Relaxed point defects in SiO2 (C2/m)

Each is one defect in a periodic cell, named by the atoms that it adds and removes. Nearby atoms may have rearranged, and its site needn't be the most stable one. Unless it was free, the lattice is the bulk crystal's, which may come from another functional.

One interstitial Na atom (NaO64Si32, charge -1), relaxed in r2SCAN:
97
Lattice="7.8296 6.7744 7.517 -7.8296 6.7744 -7.517 -10.881 6.7744 7.4367" pbc="T T T"
O -7.255 8.578 -4.955
Si -5.714 5.225 -4.523
Si -5.722 8.323 -4.519
O -11.824 9.229 -4.34
O -5.539 6.774 -4.095
O -5.367 9.232 -3.24
O -9.964 8.62 -2.598
O -7.563 9.301 -1.79
Si -5.969 9.539 -1.774
O -3.131 11.654 -1.79
O -8.305 6.78 -1.653
Si -8.8 8.32 -1.525
O -5.677 11.063 -1.349
Si -4.447 12.012 -0.92
O -5.266 4.991 -0.702
O -5.267 8.542 -0.704
O -14.615 11.753 -0.748
O -9.37 8.582 -0.045
O -4.092 11.766 0.64
Si -14.287 12.009 0.813
Si -4.937 5.231 0.86
Si -4.942 8.31 0.859
O -13.852 13.547 1.008
O -4.531 6.771 1.092
O -3.706 4.306 1.334
O -3.719 9.244 1.337
O -13.058 11.077 1.285
Si -9.94 8.313 1.432
Si -0.577 1.525 1.47
Si -0.577 12.012 1.469
O -1.108 13.543 1.614
O -1.807 2.527 1.714
Si -3.4 2.766 1.707
O -6.258 4.857 1.722
O -6.267 8.675 1.718
O -11.178 9.295 1.702
Si -12.775 9.535 1.678
Si -3.394 10.781 1.712
O -1.798 11.003 1.729
O -15.605 11.674 1.684
Na 1.958 6.728 2.269
O -8.781 8.624 2.509
O 0.586 11.738 2.549
Si -7.253 5.207 2.942
Si -7.255 8.322 2.943
O -13.365 9.248 3.151
O -3.994 11.1 3.178
O -7.093 6.765 3.335
O -3.841 13.552 4.093
O -6.888 9.215 4.229
O 2.474 11.092 4.273
Si -3.655 11.994 4.471
Si -3.661 15.111 4.472
O -11.502 8.662 4.887
O -2.127 11.716 4.912
O -9.844 6.775 5.747
O 4.695 8.663 5.734
O -9.09 9.297 5.66
Si -7.499 9.541 5.691
Si 1.864 10.781 5.733
O 0.273 11.033 5.709
O -4.644 11.606 5.683
O -4.659 15.5 5.677
Si -7.499 17.55 5.695
O -9.087 17.805 5.668
Si -10.329 8.315 5.934
Si -10.331 18.784 5.931
Si -0.964 12.012 5.986
O 2.145 9.25 6.144
O -7.195 11.082 6.05
O -7.207 16.01 6.068
O -6.343 13.547 6.283
O 2.938 6.771 6.414
Si -5.966 12.005 6.54
Si -5.97 15.09 6.544
Si 3.372 8.307 6.594
O -6.799 8.564 6.773
O -10.859 8.528 7.435
O -10.879 18.563 7.425
O -1.525 11.738 7.467
O -5.633 11.759 8.1
O -5.628 15.333 8.102
O 3.708 8.567 8.156
Si -6.463 8.311 8.332
O -5.232 9.24 8.799
Si -2.107 11.998 8.943
O -2.588 13.542 9.079
O -7.78 8.646 9.206
Si -4.943 10.782 9.187
O -3.345 11.013 9.199
O -0.948 11.681 10.02
O -5.527 11.074 10.661
O -5.287 13.548 11.539
O 0.938 11.086 11.745
Si -5.186 11.989 11.94
Si -5.19 15.106 11.946
O -3.665 11.661 12.392

One interstitial Na atom (NaO160Si80, charge +1), relaxed in r2SCAN:
241
Lattice="-1.5257 -13.5488 7.4769 6.3038 6.7744 14.9938 -18.7106 0 -0.0803" pbc="T T T"
Si -14.278 -1.554 0.855
O -13.889 -0.008 1.078
O -13.046 -2.473 1.328
Si -0.577 -1.526 1.497
Si -3.394 -2.776 1.729
O -1.799 -2.537 1.716
O -15.605 -1.931 1.703
O -1.086 0.006 1.689
O -18.124 -1.865 2.472
Si -16.6 -1.568 2.92
Si -7.245 -5.223 2.958
O -13.346 -4.345 3.145
O -3.987 -2.452 3.191
O -16.441 -0.007 3.296
O -13.157 -6.79 4.065
O -3.795 -0.004 4.107
O -16.254 -2.456 4.211
O -6.897 -4.336 4.251
Si -12.993 -5.228 4.44
Si -3.64 -1.564 4.488
Si -3.637 1.555 4.491
O -11.473 -8.659 4.886
O -11.474 -4.923 4.887
O -2.117 -1.874 4.93
O -2.115 1.859 4.934
O -14.004 -8.722 5.637
O -13.998 -4.869 5.65
Si -7.485 -9.55 5.717
O -9.078 -9.323 5.726
O -9.785 -6.786 5.714
O -9.085 -4.242 5.725
Si -7.491 -4.007 5.716
Si -16.85 -2.779 5.677
O -4.638 -1.929 5.698
O -4.635 1.922 5.701
O 0.267 -2.549 5.765
O -0.428 -0.007 5.763
O 0.271 2.533 5.77
Si -10.303 -8.308 5.939
Si -10.303 -5.261 5.941
O -16.557 -9.254 6.017
O -16.555 -4.328 6.028
Si -0.951 -1.529 5.988
Si -0.95 1.516 5.993
O -7.192 -2.464 6.078
O -7.189 2.461 6.076
O -15.724 -6.792 6.279
O -6.35 -0.003 6.337
Si -15.308 -8.327 6.504
Si -15.317 -5.244 6.504
Si -5.957 -1.547 6.558
Si -5.955 1.539 6.558
O -16.183 -11.785 6.769
O -6.764 -8.583 6.793
O -6.774 -4.977 6.794
O -16.133 -1.813 6.756
O -16.13 1.797 6.766
O -10.885 -8.456 7.428
O -10.884 -5.119 7.431
O -1.495 -11.825 7.5
O -1.524 -1.676 7.48
O -1.524 1.662 7.484
O -5.629 -11.754 8.128
O -15.007 -8.593 8.062
O -15.001 -4.991 8.064
O -5.637 -1.806 8.118
O -5.641 1.801 8.119
Si -15.82 -12.022 8.338
Si -15.813 -1.551 8.317
Si -6.458 -8.318 8.357
Si -6.458 -5.233 8.355
Si 2.895 1.535 8.407
O -15.417 -0.008 8.539
O -6.062 -6.777 8.574
O -14.581 -11.094 8.768
O -5.221 -9.239 8.836
O -5.22 -4.319 8.833
O -14.577 -2.474 8.782
O -14.584 2.465 8.803
Si -11.46 -8.309 8.92
Si -11.465 -5.263 8.92
Si -2.102 -12.015 8.994
Si -2.104 -1.531 8.972
Si -2.104 1.516 8.975
Si -14.277 -9.553 9.143
O -12.686 -9.324 9.129
O -11.984 -6.788 9.145
O -12.691 -4.253 9.136
Si -14.283 -4.017 9.14
Si -14.293 4.009 9.148
O -17.137 -11.629 9.189
O -3.324 -11.003 9.185
Si -4.923 -10.777 9.209
O -7.777 -8.704 9.209
O -7.779 -4.853 9.212
Si -4.919 -2.776 9.195
O -3.324 -2.549 9.184
O -2.621 -0.008 9.198
O -3.326 2.532 9.187
Si -4.92 2.764 9.199
O 1.582 -1.935 9.26
O 1.581 1.918 9.268
O -0.938 -11.68 10.048
O -10.295 -8.65 9.978
O -10.302 -4.916 9.98
O -0.936 -1.877 10.029
O -0.938 1.861 10.033
Si -18.127 -11.995 10.412
Si -8.774 -8.34 10.424
Si -8.778 -5.219 10.421
Si 0.584 -1.569 10.473
Si 0.581 1.551 10.48
O -14.869 -9.23 10.609
O -14.883 -4.342 10.603
O -5.507 -11.104 10.672
O -5.509 -2.453 10.662
O -5.509 2.441 10.666
O 3.834 4.36 10.693
O -8.619 -6.779 10.8
O 0.745 -0.01 10.852
O -14.682 -6.785 11.531
O -5.317 -0.007 11.587
O -17.77 -11.11 11.701
O -8.418 -9.223 11.72
O -8.435 -4.329 11.717
O -8.408 4.361 11.734
O 0.938 -2.452 11.772
O 0.937 2.434 11.776
Si -14.52 -8.345 11.906
Si -14.522 -5.223 11.894
Si -5.158 -1.568 11.956
Si -5.156 1.554 11.959
Si 4.214 5.189 12.011
O -13.001 -4.907 12.338
O -12.996 -8.642 12.35
O -3.637 -1.877 12.407
O -3.636 1.86 12.409
O -12.986 4.829 12.372
O -15.517 -8.708 13.121
O -15.507 -4.856 13.12
Si 0.337 -10.786 13.244
Si -9.009 -9.547 13.184
O -10.604 -9.304 13.191
O -11.327 -6.768 13.214
O -10.617 -4.226 13.205
Si -9.018 -4.001 13.18
Si 0.347 -2.773 13.236
O -6.16 -1.933 13.168
O -1.951 -0.008 13.241
O -6.154 1.923 13.172
Si 0.345 2.76 13.241
Si -8.99 4.015 13.199
O -10.583 4.259 13.213
O 3.201 4.855 13.211
O -1.244 -2.543 13.255
O -1.248 2.532 13.258
Si -11.832 -8.302 13.408
Si -11.837 -5.242 13.392
Si -11.838 5.222 13.427
Si -2.472 -1.53 13.462
Si -2.471 1.516 13.466
O -8.701 2.471 13.548
O 0.635 -9.241 13.596
O 0.647 -4.316 13.611
O -8.718 -2.462 13.551
O 0.648 4.305 13.6
O 1.482 -6.78 13.836
O -7.873 -0.002 13.808
Si -16.837 -8.325 13.978
Si 1.883 -5.244 14.048
Si -7.476 -1.545 14.023
Si -7.471 1.54 14.029
Si 1.879 5.223 14.077
O -8.3 -8.577 14.269
O -8.311 -4.979 14.259
O 1.08 -1.817 14.321
O 1.066 1.793 14.323
O -8.282 4.983 14.281
O -12.412 -8.457 14.901
O -12.444 -5.059 14.888
O -12.406 5.092 14.917
O -3.048 -1.682 14.953
O -3.051 1.657 14.957
O 2.187 -8.568 15.624
O 2.24 -5.004 15.618
O -7.165 -1.809 15.587
O -7.164 1.795 15.592
O 2.199 4.963 15.635
Si -7.98 -8.325 15.829
Si -7.983 -5.239 15.814
Si 1.377 -1.549 15.879
Si 1.382 1.535 15.883
O -7.599 -6.778 16.052
O 1.792 -0.012 16.103
O -6.75 -9.24 16.315
O -6.759 -4.321 16.305
Si -12.974 -8.335 16.394
Si -12.978 -5.261 16.373
O 2.624 -2.476 16.373
Si -3.629 -1.537 16.442
Si -3.629 1.509 16.447
O 2.621 2.451 16.362
O -14.225 -9.301 16.611
O -13.431 -6.78 16.646
O -9.303 -8.696 16.691
O -9.318 -4.857 16.672
O -14.195 -4.231 16.71
Si 2.889 -4.029 16.707
Si -6.446 -2.778 16.664
O -4.853 -2.554 16.656
O 0.071 -1.941 16.744
O -4.148 -0.015 16.672
O 0.064 1.907 16.742
O -4.852 2.523 16.666
Si -6.444 2.756 16.676
O -11.824 -8.729 17.447
O -11.839 -4.787 17.451
O -2.459 -1.883 17.497
O -2.461 1.851 17.503
Si -10.316 -8.363 17.891
Si -10.306 -5.216 17.879
Si -0.943 -1.571 17.949
O -7.041 -2.459 18.131
O -10.257 -6.777 18.23
O 2.327 -4.346 18.188
O -0.777 -0.013 18.322
Na -13.173 -3.207 18.647
O 2.624 -6.774 19.15
O -9.964 -4.348 19.193
O -0.586 -2.457 19.243
Si -6.685 -1.575 19.427
Si 2.672 -5.213 19.501
O 4.204 -4.783 19.929
O -12.152 -4.222 20.59
O -12.91 -6.772 20.657
O 1.686 -4.857 20.711
Si -10.524 -4.03 20.674
Si -13.368 -5.253 20.928
O -0.872 -4.319 21.07
O -0.032 -6.779 21.332
Si 0.35 -5.238 21.567

One interstitial Na atom (NaO160Si80, atomic moments summing to 0.1 μB), relaxed in r2SCAN:
241
Lattice="-1.5257 -13.5488 7.4769 6.3038 6.7744 14.9938 -18.7106 0 -0.0803" pbc="T T T"
Si -14.286 -1.541 0.839
O -13.879 -0.001 1.061
O -13.055 -2.467 1.313
Si -0.577 -1.525 1.493
Si -3.393 -2.771 1.719
O -1.798 -2.543 1.707
O -15.606 -1.915 1.699
O -1.098 -0.001 1.715
O -18.121 -1.867 2.468
Si -16.6 -1.559 2.916
Si -7.251 -5.214 2.957
O -13.352 -4.321 3.149
O -3.983 -2.445 3.185
O -16.444 0 3.301
O -13.136 -6.773 4.032
O -3.796 0.001 4.107
O -16.245 -2.45 4.208
O -6.904 -4.329 4.253
Si -12.998 -5.216 4.438
Si -3.636 -1.56 4.481
Si -3.636 1.562 4.483
O -11.48 -8.647 4.89
O -11.481 -4.899 4.893
O -2.115 -1.867 4.928
O -2.117 1.871 4.931
O -14.003 -8.665 5.647
Si -7.493 -9.543 5.716
O -9.087 -9.31 5.725
O -9.796 -6.772 5.716
O -14.001 -4.88 5.653
O -9.091 -4.231 5.729
Si -7.496 -4.003 5.719
Si -16.842 -2.764 5.675
O -4.636 -1.927 5.691
O -4.635 1.926 5.695
O 0.276 -2.531 5.76
O -0.432 0.006 5.761
O 0.269 2.548 5.771
Si -10.311 -8.296 5.943
Si -10.313 -5.248 5.946
O -16.546 -4.305 6.045
Si -0.947 -1.519 5.982
Si -0.949 1.529 5.987
O -16.546 -9.242 6.052
O -7.191 -2.46 6.078
O -7.188 2.461 6.076
O -15.744 -6.773 6.315
O -6.347 0 6.335
Si -15.319 -8.31 6.522
Si -15.321 -5.236 6.522
Si -5.953 -1.544 6.553
Si -5.952 1.543 6.554
O -16.13 -11.757 6.757
O -6.776 -8.577 6.797
O -6.781 -4.971 6.799
O -16.126 -1.794 6.753
O -16.131 1.808 6.759
O -10.886 -8.445 7.435
O -10.887 -5.102 7.438
O -1.525 -11.878 7.479
O -1.525 -1.672 7.473
O -1.527 1.673 7.479
O -5.637 -11.746 8.116
O -14.984 -8.571 8.079
O -14.994 -4.974 8.08
O -5.634 -1.804 8.114
O -5.636 1.8 8.116
Si -15.809 -12.009 8.319
Si -15.812 -1.541 8.317
Si -6.459 -8.319 8.358
Si -6.46 -5.231 8.359
Si 2.898 1.545 8.4
O -15.417 0.002 8.54
O -6.065 -6.775 8.576
O -14.577 -11.085 8.791
O -5.222 -9.236 8.834
O -5.221 -4.315 8.834
O -14.578 -2.463 8.795
O -14.574 2.46 8.796
Si -11.462 -8.3 8.927
Si -11.464 -5.252 8.93
Si -2.103 -12.026 8.97
Si -2.103 -1.526 8.964
Si -2.105 1.521 8.969
O -12.679 -9.32 9.146
O -12.684 -4.235 9.147
O -17.127 -11.633 9.182
O -3.326 -11.011 9.184
Si -4.92 -10.779 9.197
Si -14.274 -9.544 9.157
O -7.775 -8.702 9.219
O -11.98 -6.776 9.152
O -7.776 -4.848 9.221
Si -14.279 -4.005 9.159
Si -4.918 -2.772 9.193
O -3.323 -2.544 9.179
O -2.623 -0.003 9.19
O -3.327 2.535 9.188
Si -4.921 2.766 9.198
Si -14.273 4.003 9.155
O 1.58 -1.925 9.255
O 1.582 1.928 9.263
O -0.936 -11.68 10.024
O -10.293 -8.643 9.98
O -10.296 -4.905 9.984
O -0.937 -1.869 10.021
O -0.939 1.868 10.026
Si -18.127 -11.989 10.396
Si -8.774 -8.335 10.431
Si -8.776 -5.214 10.432
Si 0.583 -1.561 10.469
Si 0.582 1.56 10.472
O -14.865 -9.222 10.624
O -14.868 -4.328 10.626
O -5.511 -11.103 10.663
O -5.508 -2.445 10.66
O -5.513 2.442 10.664
O 3.848 4.328 10.702
O -8.614 -6.775 10.805
O 0.742 -0.001 10.846
O -14.678 -6.775 11.546
O -5.324 -0.001 11.588
O -17.781 -11.098 11.689
O -8.425 -9.219 11.727
O -8.428 -4.329 11.728
O -8.425 4.323 11.727
O 0.931 -2.444 11.766
O 0.927 2.445 11.77
Si -14.518 -8.336 11.919
Si -14.519 -5.214 11.921
Si -5.161 -1.562 11.958
Si -5.164 1.56 11.961
Si 4.194 5.213 11.998
O -12.998 -8.644 12.368
O -12.999 -4.907 12.37
O -3.641 -1.869 12.405
O -3.645 1.869 12.411
O -12.997 4.904 12.368
O -15.516 -8.701 13.131
O -15.516 -4.846 13.134
Si 0.339 -10.774 13.235
Si -9.015 -9.544 13.193
O -10.609 -9.314 13.206
O -11.312 -6.773 13.201
O -10.612 -4.232 13.208
Si -9.018 -4.006 13.194
Si 0.341 -2.769 13.233
O -1.253 -2.536 13.247
O -6.16 -1.929 13.17
O -1.959 0.002 13.243
O -6.163 1.928 13.174
Si 0.337 2.772 13.236
Si -9.014 4.005 13.196
O -10.609 4.233 13.207
O 3.193 4.848 13.209
O -1.258 2.544 13.251
Si -11.831 -8.298 13.422
Si -11.832 -5.251 13.425
Si -11.83 5.25 13.423
Si -2.476 -1.523 13.462
Si -2.478 1.526 13.467
O 0.639 -9.231 13.597
O 0.641 -4.312 13.595
O -8.715 -2.463 13.556
O -8.715 2.462 13.562
O 0.639 4.315 13.596
O -7.874 -0.002 13.805
O 1.483 -6.773 13.856
Si -16.833 -8.317 13.992
Si -7.478 -1.545 14.029
Si -7.479 1.542 14.033
Si 1.877 -5.23 14.073
Si 1.877 5.232 14.071
O -8.3 -8.578 14.276
O -8.302 -4.977 14.272
O 1.057 -1.802 14.314
O 1.052 1.805 14.317
O -8.299 4.977 14.271
O -12.407 -8.445 14.914
O -12.408 -5.103 14.917
O -12.408 5.102 14.914
O -3.057 -1.673 14.952
O -3.058 1.673 14.958
O 2.196 -8.577 15.633
O 2.192 -4.97 15.634
O -7.162 -1.795 15.594
O -7.163 1.789 15.598
O 2.196 4.971 15.631
Si -7.98 -8.318 15.836
Si -7.984 -5.236 15.833
Si 1.371 -1.544 15.876
Si 1.369 1.544 15.878
O -7.578 -6.776 16.051
O 1.763 0 16.097
O -6.747 -9.24 16.314
O -6.751 -4.312 16.306
Si -12.985 -8.299 16.405
Si -12.985 -5.252 16.408
O 2.607 -2.461 16.357
Si -3.634 -1.526 16.444
Si -3.635 1.521 16.449
O 2.608 2.46 16.353
O -14.204 -9.317 16.622
O -13.504 -6.775 16.631
O -14.208 -4.236 16.624
O -9.298 -8.692 16.699
O -9.302 -4.863 16.697
Si 2.909 -4.005 16.715
Si -6.45 -2.772 16.672
O -4.856 -2.542 16.663
O 0.052 -1.927 16.735
O -4.151 -0.003 16.669
O 0.053 1.927 16.74
O -4.858 2.534 16.671
Si -6.452 2.767 16.676
Na -10.389 -0.042 17.195
O -11.817 -8.641 17.461
O -11.819 -4.906 17.465
O -2.466 -1.87 17.498
O -2.467 1.868 17.503
Si -10.298 -8.333 17.913
Si -10.299 -5.214 17.914
Si -0.947 -1.562 17.947
O -7.044 -2.452 18.14
O 2.319 -4.33 18.182
O -10.142 -6.774 18.297
O -0.786 -0.001 18.322
O 2.508 -6.775 19.103
O -9.946 -4.324 19.206
O -0.598 -2.445 19.244
Si -6.692 -1.555 19.429
Si 2.668 -5.214 19.478
O 4.187 -4.907 19.927
O -12.838 -6.776 20.677
O 1.667 -4.848 20.688
O -12.134 -4.236 20.681
Si -10.54 -4.008 20.674
Si -13.354 -5.252 20.901
O -0.887 -4.312 21.07
O -0.044 -6.774 21.33
Si 0.349 -5.229 21.549

One interstitial Ag atom (AgO64Si32, charge +1), loosely relaxed in r2SCAN:
97
Lattice="7.8296 6.7744 7.517 -7.8296 6.7744 -7.517 -10.881 6.7744 7.4367" pbc="T T T"
O -7.24 8.769 -5.028
Si -5.712 8.366 -4.568
Si -5.74 5.227 -4.549
O -11.784 9.224 -4.332
O -5.659 6.808 -4.205
O -5.399 9.244 -3.255
O -5.35 4.393 -3.233
O -9.941 8.76 -2.562
O -7.579 9.357 -1.825
Si -5.95 9.561 -1.772
O -3.122 11.641 -1.794
O -8.323 6.802 -1.735
Si -8.793 8.319 -1.482
O -5.677 11.109 -1.428
Si -4.434 12.032 -0.938
O -5.187 4.974 -0.674
O -5.291 8.577 -0.69
O -14.61 11.765 -0.74
O -9.319 8.552 -0.001
O -4.148 11.774 0.626
Si -14.292 12.024 0.82
Si -4.914 5.256 0.888
Si -4.947 8.335 0.879
O -13.89 13.565 1.044
O -4.515 6.8 1.093
O -3.723 9.273 1.338
O -13.06 11.104 1.301
Si -0.561 1.541 1.417
O -3.671 4.343 1.395
Si -9.937 8.325 1.48
Si -0.57 12.021 1.469
O -1.777 2.58 1.747
Si -3.406 2.786 1.707
O -6.233 4.873 1.737
O -6.278 8.699 1.719
O -11.161 9.336 1.685
Si -12.758 9.567 1.676
Si -3.42 10.815 1.706
O -1.829 11.058 1.684
O -15.616 11.658 1.682
O -1.035 13.576 1.691
O 0.572 11.648 2.542
O -8.778 8.632 2.551
Si -7.235 5.233 2.954
Si -7.244 8.341 2.964
O -13.361 9.243 3.138
O -3.995 11.145 3.177
O -7.054 6.787 3.349
Ag -0.765 3.683 3.722
O -3.694 13.566 4.142
O -6.872 9.25 4.235
Si -3.609 11.987 4.491
Si -3.638 15.126 4.499
O -11.45 8.628 4.819
O -2.089 11.642 4.916
O -9.776 6.786 5.738
O 4.762 8.693 5.735
O -9.069 9.329 5.695
Si -7.473 9.566 5.699
Si 1.904 10.816 5.748
O -4.614 11.647 5.699
O -4.634 15.494 5.696
Si -7.49 17.562 5.701
O -9.084 17.794 5.694
O 0.315 11.066 5.776
Si -10.291 8.314 5.888
Si -10.302 18.808 5.927
Si -0.951 12.018 5.992
O 2.199 9.265 6.083
O -7.174 11.103 6.077
O -7.188 16.023 6.076
O -6.337 13.562 6.33
O 2.992 6.799 6.36
Si 3.422 8.335 6.563
Si -5.939 12.021 6.557
Si -5.96 15.105 6.56
O -6.766 8.587 6.774
O -10.914 8.522 7.37
O -10.874 18.638 7.421
O -1.531 11.844 7.473
O 3.75 8.6 8.131
O -5.626 11.765 8.118
O -5.629 15.361 8.114
Si -6.437 8.333 8.33
O -5.207 9.249 8.814
Si -2.102 12.039 8.964
O -2.622 13.57 9.132
O -7.763 8.728 9.191
Si -4.914 10.789 9.196
O -3.322 11.032 9.21
O -0.928 11.727 10.02
O -5.523 11.092 10.662
O -5.343 13.554 11.545
O 0.942 11.1 11.752
Si -5.17 11.999 11.942
Si -5.155 15.109 11.926
O -3.649 11.712 12.394

One interstitial Ag atom (AgO64Si32, charge -1), loosely relaxed in r2SCAN:
97
Lattice="7.8296 6.7744 7.517 -7.8296 6.7744 -7.517 -10.881 6.7744 7.4367" pbc="T T T"
O -7.28 8.692 -5.002
Si -5.735 5.196 -4.568
Si -5.762 8.338 -4.579
O -11.793 9.251 -4.303
O -5.641 6.77 -4.222
O -5.334 4.364 -3.254
O -5.343 9.179 -3.271
O -9.945 8.514 -2.607
O -7.536 9.233 -1.862
Si -5.953 9.525 -1.819
O -3.162 11.794 -1.796
O -8.335 6.75 -1.463
Si -8.792 8.307 -1.503
O -5.695 11.073 -1.472
Si -4.503 12.017 -0.925
O -14.581 11.753 -0.768
O -5.266 4.958 -0.7
O -5.236 8.602 -0.694
O -9.338 8.758 -0.062
O -4.167 11.608 0.609
Si -14.284 12.013 0.8
Si -4.98 5.214 0.866
Si -4.962 8.316 0.871
O -13.895 13.564 1.002
O -4.618 6.764 1.084
O -13.042 11.109 1.279
O -3.727 4.346 1.393
Si -9.949 8.334 1.367
O -3.694 9.162 1.403
Si -0.605 1.505 1.454
Si -0.583 12.009 1.483
O -1.853 2.503 1.635
Si -3.441 2.782 1.711
O -6.318 4.825 1.7
O -6.289 8.726 1.71
O -11.181 9.298 1.68
Si -12.774 9.566 1.703
Si -3.401 10.724 1.707
O -1.812 10.989 1.67
O -15.61 11.64 1.65
O -1.093 13.528 1.756
O -8.807 8.53 2.489
O 0.577 11.608 2.532
Si -7.281 5.231 2.931
Si -7.271 8.321 2.929
O -13.343 9.332 3.176
O -3.967 11.068 3.182
O -7.019 6.775 3.322
Ag 3.13 7.341 3.452
O -3.897 13.538 4.048
O -6.958 9.241 4.21
Si -3.679 11.994 4.464
Si -3.657 15.078 4.472
O -11.638 8.788 4.917
O -2.152 11.764 4.94
O -10.007 6.74 5.552
O -9.146 9.236 5.672
Si -7.57 9.538 5.68
Si 1.869 10.778 5.705
O 0.275 11.045 5.658
O -4.698 11.612 5.659
O -4.633 15.446 5.703
Si -7.503 17.557 5.695
O -9.087 17.809 5.733
Si -10.456 8.289 5.854
O 4.763 8.534 5.924
Si -10.382 18.75 5.907
O -7.266 11.091 6.043
Si -0.977 11.972 6.026
O 2.139 9.243 6.081
O -7.187 16.015 6.055
O -6.379 13.551 6.338
Si -6.015 11.994 6.533
O 2.808 6.756 6.626
Si 3.324 8.282 6.622
Si -5.963 15.092 6.567
O -6.797 8.6 6.754
O -10.868 8.371 7.42
O -10.864 18.673 7.441
O -1.528 11.542 7.476
O -5.696 11.721 8.089
O -5.648 15.374 8.119
O 3.556 8.653 8.197
Si -6.483 8.33 8.314
O -5.249 9.242 8.817
O -2.586 13.555 8.823
Si -2.133 12 8.898
O -7.809 8.691 9.164
Si -4.986 10.792 9.205
O -3.395 11.07 9.228
O -0.998 11.796 10.028
O -5.588 11.082 10.671
O -4.843 13.489 11.573
O 0.881 11.088 11.725
Si -5.345 15.026 11.921
Si -5.146 11.96 11.957
O -3.721 11.369 12.49
